Relaxed point defects in Hf2CoAl8 (P4/mmm)

Each is one defect in a periodic cell, named by the atoms that it adds and removes. Nearby atoms may have rearranged, and its site needn't be the most stable one. Unless it was free, the lattice is the bulk crystal's, which may come from another functional.

One Hf vacancy (Al64Co8Hf15), relaxed in r2SCAN:
87
Lattice="-8.1487 -8.1487 0 0 8.1487 10.6763 -16.2975 16.2975 21.3526" pbc="T T T"
Al -8.149 -6.165 1.337
Al -1.984 0 1.337
Hf -8.149 -4.069 3.314
Al -6.108 -2.04 3.295
Hf -4.08 0 3.314
Al -1.994 1.994 3.286
Al -10.175 -4.078 5.331
Al -8.149 -2.036 5.339
Al -6.112 0 5.339
Al -4.07 2.027 5.331
Al -10.187 -2.038 7.383
Hf -8.149 0 7.372
Al -6.11 2.038 7.383
Hf -4.074 4.074 7.358
Al -14.258 0 9.387
Al -10.195 0 9.41
Al -12.228 2.037 9.396
Al -8.149 2.047 9.41
Al -10.186 4.08 9.396
Al -6.111 4.08 9.396
Al -8.149 6.109 9.387
Al -4.08 6.111 9.396
Co -8.149 0 10.636
Co -12.223 4.074 10.695
Co -8.149 4.08 10.677
Co -4.08 8.149 10.677
Al -12.208 2.028 11.974
Al -10.177 4.059 11.974
Al -6.121 4.059 11.974
Al -8.149 6.111 11.961
Al -4.059 6.121 11.974
Al -6.111 8.149 11.961
Hf -16.297 4.069 13.99
Hf -12.223 4.074 13.992
Al -10.189 6.108 13.971
Al -14.303 6.154 13.963
Hf -12.217 8.149 13.99
Hf -8.149 8.149 13.99
Al -10.189 10.189 13.971
Al -6.108 10.189 13.971
Al -18.324 4.078 16.007
Al -14.271 4.078 16.007
Al -12.227 6.122 16.007
Al -16.297 6.155 15.958
Al -14.303 8.149 15.958
Al -10.185 8.149 16.015
Al -12.227 10.175 16.007
Al -8.149 10.185 16.015
Hf -16.297 8.149 18.031
Hf -12.217 8.149 18.038
Hf -12.223 12.223 18.034
Hf -8.149 12.217 18.038
Al -18.327 6.119 18.051
Al -14.268 6.119 18.051
Al -14.268 10.178 18.051
Al -10.187 10.187 18.06
Al -22.4 8.149 20.086
Al -18.337 8.149 20.063
Al -20.367 10.186 20.072
Al -16.297 10.188 20.063
Al -18.335 12.218 20.072
Al -14.26 12.218 20.072
Al -16.297 14.251 20.086
Al -12.218 14.26 20.072
Co -16.297 8.149 21.347
Co -20.372 12.223 21.371
Co -16.297 12.217 21.353
Co -12.217 16.297 21.353
Al -20.387 10.177 22.65
Al -16.297 10.187 22.637
Al -18.326 12.239 22.65
Al -14.269 12.239 22.65
Al -12.239 14.269 22.65
Al -10.187 16.297 22.637
Al -16.297 14.314 22.689
Al -14.314 16.297 22.689
Al -18.292 14.303 24.639
Al -14.303 18.292 24.639
Hf -20.372 12.223 24.668
Al -18.292 16.297 26.634
Al -16.297 18.292 26.634
Al -22.42 12.219 26.683
Al -20.368 14.271 26.683
Al -22.408 14.259 28.736
Hf -20.378 16.297 28.714
Al -18.327 18.327 28.727
Hf -16.297 20.378 28.714

One Co vacancy (Al64Co7Hf16), relaxed in r2SCAN:
87
Lattice="-8.1487 -8.1487 0 0 8.1487 10.6763 -16.2975 16.2975 21.3526" pbc="T T T"
Co -4.074 -4.074 0
Hf -8.149 -4.065 3.326
Al -6.11 -2.039 3.284
Hf -4.084 0 3.326
Al -2.034 2.034 3.289
Al -8.149 -2.044 5.333
Al -6.105 0 5.333
Al -4.074 2.045 5.338
Al -2.045 4.074 5.338
Hf -8.149 0 7.343
Al -10.183 -2.034 7.387
Al -6.114 2.034 7.387
Hf -4.074 4.074 7.367
Al -14.248 0 9.394
Al -10.157 0 9.361
Al -12.216 2.035 9.387
Al -8.149 2.009 9.361
Al -10.184 4.067 9.387
Al -6.113 4.067 9.387
Al -8.149 6.1 9.394
Al -4.067 6.113 9.387
Co -8.149 4.021 10.676
Co -12.223 4.074 10.676
Co -8.149 8.149 10.676
Co -4.021 8.149 10.676
Al -12.216 2.035 11.966
Al -8.149 2.009 11.992
Al -10.184 4.067 11.966
Al -6.113 4.067 11.966
Al -8.149 6.1 11.959
Al -4.067 6.113 11.966
Al -6.1 8.149 11.959
Al -2.009 8.149 11.992
Hf -16.297 4.065 14.003
Hf -12.223 4.074 13.986
Al -14.263 6.114 13.966
Al -10.188 6.11 13.96
Hf -12.214 8.149 14.003
Hf -8.149 8.149 14.004
Al -10.188 10.188 13.96
Al -6.11 10.188 13.96
Al -16.297 6.105 16.019
Al -12.223 6.103 16.014
Al -14.253 8.149 16.019
Al -10.193 8.149 16.009
Al -12.223 10.194 16.014
Al -8.149 10.193 16.009
Al -10.194 12.223 16.014
Al -6.103 12.223 16.014
Hf -16.297 8.149 18.024
Hf -12.233 8.149 18.026
Hf -12.223 12.223 18.043
Hf -8.149 12.233 18.026
Al -18.337 6.11 18.069
Al -14.258 6.11 18.069
Al -14.258 10.188 18.069
Al -10.183 10.183 18.063
Al -22.438 8.149 20.037
Al -16.297 14.289 20.037
Al -18.347 8.149 20.07
Al -20.379 10.184 20.063
Al -16.297 10.198 20.07
Al -18.333 12.23 20.063
Al -14.262 12.23 20.063
Al -12.23 14.262 20.063
Co -16.297 12.276 21.353
Co -12.276 16.297 21.353
Al -20.379 10.184 22.642
Al -16.297 10.198 22.635
Al -18.333 12.23 22.642
Al -14.262 12.23 22.642
Al -12.23 14.262 22.642
Al -10.198 16.297 22.635
Al -16.297 14.289 22.668
Al -14.289 16.297 22.668
Al -18.332 14.263 24.642
Al -14.263 18.332 24.642
Hf -20.372 12.223 24.662
Hf -16.297 16.297 24.686
Al -20.372 14.252 26.691
Al -18.342 16.297 26.696
Al -16.297 18.342 26.696
Al -14.252 20.372 26.691
Al -22.412 14.263 28.739
Hf -20.362 16.297 28.702
Al -18.337 18.337 28.745
Hf -16.297 20.362 28.702

One Al vacancy (Al63Co8Hf16), relaxed in r2SCAN:
87
Lattice="-8.1487 -8.1487 0 0 8.1487 10.6763 -16.2975 16.2975 21.3526" pbc="T T T"
Co -4.074 -4.074 0
Hf -8.149 -4.053 3.301
Al -6.112 -2.038 3.299
Hf -4.07 -0.001 3.315
Al -2.003 2.037 3.315
Al -8.149 -2.058 5.338
Al -6.111 0.005 5.338
Al -4.103 2.037 5.338
Al -2 4.038 5.338
Al -10.186 -2.038 7.377
Hf -8.149 -0.006 7.363
Al -6.115 2.037 7.379
Hf -4.07 4.076 7.361
Al -14.262 0.009 9.39
Al -10.189 0.006 9.387
Al -12.243 2.037 9.386
Al -8.149 2.037 9.389
Al -10.189 4.068 9.387
Al -6.109 4.068 9.387
Al -8.149 6.114 9.39
Al -4.074 6.112 9.39
Co -8.149 0.002 10.667
Co -12.223 4.074 10.676
Co -8.149 4.072 10.667
Co -4.074 8.149 10.676
Co -8.149 8.151 10.686
Al -12.204 2.037 11.966
Al -8.149 2.037 11.979
Al -10.185 4.066 11.963
Al -6.113 4.066 11.963
Al -8.149 6.109 11.962
Al -4.074 6.112 11.963
Al -6.109 8.155 11.965
Al -2.036 8.157 11.963
Hf -16.297 4.081 13.99
Hf -12.219 4.076 13.992
Al -14.261 6.112 13.975
Al -10.186 6.111 13.975
Hf -12.227 8.147 13.992
Hf -8.149 8.143 13.99
Al -10.182 10.186 13.974
Al -6.115 10.186 13.974
Al -16.297 6.132 16.014
Al -12.223 6.112 16.014
Al -14.298 8.186 16.014
Al -10.186 8.153 16.014
Al -12.195 10.186 16.014
Al -8.149 10.186 16.014
Al -10.186 12.219 16.014
Al -6.111 12.219 16.014
Hf -12.227 8.147 18.037
Al -14.295 10.186 18.038
Hf -12.227 12.225 18.037
Hf -8.149 12.229 18.039
Al -18.334 6.112 18.054
Al -14.261 6.112 18.054
Hf -16.297 8.127 18.052
Al -10.182 10.186 18.055
Al -16.297 10.186 20.05
Al -22.406 8.155 20.064
Al -18.333 8.157 20.066
Al -20.352 10.186 20.063
Al -18.333 12.215 20.066
Al -14.262 12.215 20.066
Al -16.297 14.257 20.067
Al -12.223 14.26 20.066
Co -16.297 12.221 21.362
Co -12.223 16.297 21.353
Al -20.391 10.186 22.643
Al -16.297 10.186 22.639
Al -18.338 12.217 22.642
Al -14.257 12.217 22.642
Al -16.297 14.263 22.638
Al -12.223 14.26 22.639
Al -14.262 16.306 22.639
Al -10.189 16.304 22.642
Hf -20.376 12.225 24.668
Al -18.334 14.261 24.651
Hf -16.297 16.276 24.653
Al -14.295 18.335 24.667
Al -20.372 14.26 26.691
Al -18.297 16.334 26.691
Al -14.298 20.335 26.691
Al -22.409 14.26 28.73
Hf -20.367 16.296 28.713
Al -18.3 18.335 28.714
Hf -16.297 20.394 28.728
